Relaxed structures from a DFT study of Al(N(CH3)3) adsorbed on Al/Rh-terminated RhAl(110)

They can include metastable forms and reference structures, such as a clean host or a free molecule. Learned potentials proposed many of the starting structures, and made any amorphous part.

A slab (Al33C3H9NRh32), relaxed in rev-vdW-DF2 with the first 32 atoms held:
78
Lattice="10.3569 0 0 -3.4523 9.7646 0 0 0 25" pbc="T T F"
Rh 0.863 1.221 6
Al 3.452 1.221 6
Rh 6.042 1.221 6
Al 8.631 1.221 6
Al 0 3.662 6
Rh 2.589 3.662 6
Al 5.178 3.662 6
Rh 7.768 3.662 6
Rh -0.863 6.103 6
Al 1.726 6.103 6
Rh 4.315 6.103 6
Al 6.905 6.103 6
Al -1.726 8.544 6
Rh 0.863 8.544 6
Al 3.452 8.544 6
Rh 6.042 8.544 6
Al 0 0 8.114
Rh 2.589 0 8.114
Al 5.178 0 8.114
Rh 7.768 0 8.114
Rh -0.863 2.441 8.114
Al 1.726 2.441 8.114
Rh 4.315 2.441 8.114
Al 6.905 2.441 8.114
Al -1.726 4.882 8.114
Rh 0.863 4.882 8.114
Al 3.452 4.882 8.114
Rh 6.042 4.882 8.114
Rh -2.589 7.324 8.114
Al 0 7.324 8.114
Rh 2.589 7.324 8.114
Al 5.179 7.324 8.114
Rh 0.859 1.223 10.185
Al 3.452 1.22 10.249
Rh 6.046 1.218 10.185
Al -0.016 3.64 10.241
Rh 2.57 3.669 10.195
Al 5.185 3.657 10.247
Rh 7.771 3.659 10.185
Rh -0.849 6.088 10.199
Rh 4.302 6.119 10.194
Al 6.905 6.103 10.249
Al -1.731 8.547 10.249
Rh 0.882 8.536 10.199
Rh 6.038 8.547 10.185
Al 3.468 8.566 10.24
Al 8.631 1.22 10.262
Al 1.725 6.104 10.259
Rh 2.581 0.019 12.254
Rh -0.858 2.448 12.27
Rh 4.324 2.422 12.254
Al 3.524 4.832 12.346
Rh 0.864 4.878 12.323
Rh 6.062 4.88 12.254
Rh 2.594 7.325 12.322
Rh 7.747 7.325 12.254
Rh 4.31 9.758 12.27
Al -0.001 0 12.443
Al 6.904 2.441 12.446
Al -0.07 7.373 12.374
Al 5.173 -0.001 12.469
Al 1.732 2.443 12.473
Al -1.727 4.887 12.469
Al 5.179 7.317 12.472
Al 1.738 6.095 14.131
H 3.299 4.245 15.846
H 4.132 5.824 15.85
N 2.03 5.925 16.14
H 0.893 4.14 16.245
C 3.335 5.234 16.325
H 2.869 7.867 16.251
H -0.026 5.632 16.571
H 1.115 7.79 16.573
C 0.932 5.121 16.736
C 2.076 7.284 16.739
H 3.546 5.119 17.402
H 1.104 4.996 17.819
H 2.272 7.211 17.822

A slab (Al33C3H9NRh32), relaxed in rev-vdW-DF2 with the first 32 atoms held:
78
Lattice="10.3569 0 0 -3.4523 9.7646 0 0 0 25" pbc="T T F"
Rh 0.863 1.221 6
Al 3.452 1.221 6
Rh 6.042 1.221 6
Al 8.631 1.221 6
Al 0 3.662 6
Rh 2.589 3.662 6
Al 5.178 3.662 6
Rh 7.768 3.662 6
Rh -0.863 6.103 6
Al 1.726 6.103 6
Rh 4.315 6.103 6
Al 6.905 6.103 6
Al -1.726 8.544 6
Rh 0.863 8.544 6
Al 3.452 8.544 6
Rh 6.042 8.544 6
Al 0 0 8.114
Rh 2.589 0 8.114
Al 5.178 0 8.114
Rh 7.768 0 8.114
Rh -0.863 2.441 8.114
Al 1.726 2.441 8.114
Rh 4.315 2.441 8.114
Al 6.905 2.441 8.114
Al -1.726 4.882 8.114
Rh 0.863 4.882 8.114
Al 3.452 4.882 8.114
Rh 6.042 4.882 8.114
Rh -2.589 7.324 8.114
Al 0 7.324 8.114
Rh 2.589 7.324 8.114
Al 5.179 7.324 8.114
Rh 0.86 1.222 10.184
Al 3.453 1.22 10.25
Rh 6.046 1.218 10.185
Al -0.016 3.641 10.241
Rh 2.57 3.669 10.194
Al 5.185 3.657 10.248
Rh 7.771 3.659 10.185
Rh -0.849 6.089 10.198
Rh 4.302 6.119 10.195
Al 6.906 6.103 10.25
Al -1.73 8.547 10.249
Rh 0.881 8.536 10.199
Rh 6.039 8.547 10.185
Al 3.467 8.566 10.241
Al 8.631 1.22 10.261
Al 1.724 6.104 10.259
Rh 2.582 0.016 12.254
Rh -0.857 2.448 12.269
Rh 4.326 2.421 12.255
Al 3.53 4.827 12.34
Rh 0.864 4.878 12.322
Rh 6.065 4.879 12.256
Rh 2.593 7.324 12.323
Rh 7.75 7.325 12.254
Rh 4.311 9.757 12.269
Al 0.001 0 12.443
Al 6.906 2.44 12.447
Al -0.064 7.369 12.382
Al 1.732 2.441 12.465
Al -1.725 4.887 12.472
Al 5.181 7.318 12.466
Al 1.722 9.762 12.472
Al 1.78 6.064 14.134
H 2.955 3.817 15.783
H 4.288 5.835 15.815
H 1.205 3.887 16.115
N 2.189 5.768 16.113
H 3.532 7.411 16.166
C 2.182 4.306 16.391
C 3.526 6.343 16.422
H 0.152 6.031 16.638
H 1.137 7.526 16.662
C 1.132 6.453 16.9
H 2.381 4.132 17.462
H 3.749 6.207 17.494
H 1.316 6.315 17.978

A slab (Al33C3H9NRh32), relaxed in rev-vdW-DF2 with the first 32 atoms held:
78
Lattice="10.3569 0 0 -3.4523 9.7646 0 0 0 25" pbc="T T F"
Rh 0.863 1.221 6
Al 3.452 1.221 6
Rh 6.042 1.221 6
Al 8.631 1.221 6
Al 0 3.662 6
Rh 2.589 3.662 6
Al 5.178 3.662 6
Rh 7.768 3.662 6
Rh -0.863 6.103 6
Al 1.726 6.103 6
Rh 4.315 6.103 6
Al 6.905 6.103 6
Al -1.726 8.544 6
Rh 0.863 8.544 6
Al 3.452 8.544 6
Rh 6.042 8.544 6
Al 0 0 8.114
Rh 2.589 0 8.114
Al 5.178 0 8.114
Rh 7.768 0 8.114
Rh -0.863 2.441 8.114
Al 1.726 2.441 8.114
Rh 4.315 2.441 8.114
Al 6.905 2.441 8.114
Al -1.726 4.882 8.114
Rh 0.863 4.882 8.114
Al 3.452 4.882 8.114
Rh 6.042 4.882 8.114
Rh -2.589 7.324 8.114
Al 0 7.324 8.114
Rh 2.589 7.324 8.114
Al 5.179 7.324 8.114
Rh 0.882 1.212 10.199
Al 3.467 1.242 10.241
Rh 6.038 1.223 10.185
Al 8.626 1.224 10.249
Al 0 3.661 10.249
Rh 2.593 3.659 10.185
Rh 7.764 3.664 10.185
Rh -0.882 6.11 10.194
Al 1.732 6.098 10.247
Rh 4.319 6.1 10.185
Al 6.889 6.081 10.24
Al 3.453 8.544 10.249
Rh 6.056 8.529 10.199
Rh 0.85 8.56 10.194
Al 5.178 3.662 10.262
Al -1.727 8.545 10.259
Rh 2.594 0.001 12.323
Rh 7.747 0.002 12.254
Rh 4.31 2.434 12.27
Rh 9.485 2.46 12.254
Rh 0.872 4.864 12.254
Rh 6.046 4.889 12.27
Al 0.071 7.273 12.344
Rh 2.61 7.321 12.254
Rh 7.768 7.318 12.322
Al 10.286 0.05 12.375
Al 6.904 2.442 12.443
Al 3.452 4.883 12.446
Al 1.721 2.44 12.469
Al -1.72 4.884 12.472
Al 5.177 7.329 12.469
Al 1.726 9.758 12.473
Al -1.715 8.534 14.131
H -0.397 6.475 15.801
H 0.644 7.925 15.812
N -1.421 8.307 16.135
H 7.57 6.691 16.23
H 3.125 0.352 16.259
C -0.219 7.443 16.292
H 1.382 0.506 16.607
H 6.864 8.288 16.591
C -2.611 7.65 16.735
C -1.184 9.638 16.752
H -0.012 7.286 17.364
H -2.444 7.486 17.813
H -0.985 9.521 17.83

A slab (Al33C3H9NRh32), relaxed in rev-vdW-DF2 with the first 32 atoms held:
78
Lattice="10.3569 0 0 -3.4523 9.7646 0 0 0 25" pbc="T T F"
Rh 0.863 1.221 6
Al 3.452 1.221 6
Rh 6.042 1.221 6
Al 8.631 1.221 6
Al 0 3.662 6
Rh 2.589 3.662 6
Al 5.178 3.662 6
Rh 7.768 3.662 6
Rh -0.863 6.103 6
Al 1.726 6.103 6
Rh 4.315 6.103 6
Al 6.905 6.103 6
Al -1.726 8.544 6
Rh 0.863 8.544 6
Al 3.452 8.544 6
Rh 6.042 8.544 6
Al 0 0 8.114
Rh 2.589 0 8.114
Al 5.178 0 8.114
Rh 7.768 0 8.114
Rh -0.863 2.441 8.114
Al 1.726 2.441 8.114
Rh 4.315 2.441 8.114
Al 6.905 2.441 8.114
Al -1.726 4.882 8.114
Rh 0.863 4.882 8.114
Al 3.452 4.882 8.114
Rh 6.042 4.882 8.114
Rh -2.589 7.324 8.114
Al 0 7.324 8.114
Rh 2.589 7.324 8.114
Al 5.179 7.324 8.114
Rh 0.844 1.228 10.195
Al 3.458 1.216 10.247
Rh 6.045 1.218 10.185
Al 8.615 1.198 10.24
Rh 7.782 3.647 10.198
Rh 2.576 3.678 10.195
Al 5.179 3.662 10.25
Rh -0.844 6.095 10.199
Al 1.741 6.125 10.241
Rh 4.312 6.106 10.185
Al 6.9 6.106 10.249
Al -1.726 8.543 10.249
Rh 0.867 8.542 10.185
Rh 6.038 8.546 10.185
Al -0.001 3.663 10.258
Al 3.452 8.544 10.262
Rh 7.772 0.007 12.27
Al 1.797 2.391 12.348
Rh 4.336 2.439 12.254
Rh 9.493 2.436 12.321
Rh 0.867 4.883 12.323
Rh 6.021 4.884 12.254
Rh 2.584 7.317 12.27
Rh 7.759 7.342 12.254
Rh -0.854 9.746 12.254
Al 5.178 0 12.446
Al 8.559 4.932 12.373
Al 5.178 7.324 12.443
Al 0.006 0.002 12.472
Al 6.903 2.446 12.469
Al 3.453 4.876 12.473
Al -0.006 7.323 12.469
Al 0.007 3.655 14.129
H 1.069 1.512 15.873
H 2.267 2.836 15.861
N 0.252 3.454 16.141
H 1.538 5.136 16.236
H 9.072 2.001 16.258
C 1.348 2.467 16.34
H -0.181 5.49 16.549
H 8.541 3.678 16.559
C -1.012 2.951 16.738
C 0.627 4.768 16.727
H 1.524 2.318 17.418
H -0.881 2.803 17.823
H 0.798 4.66 17.811
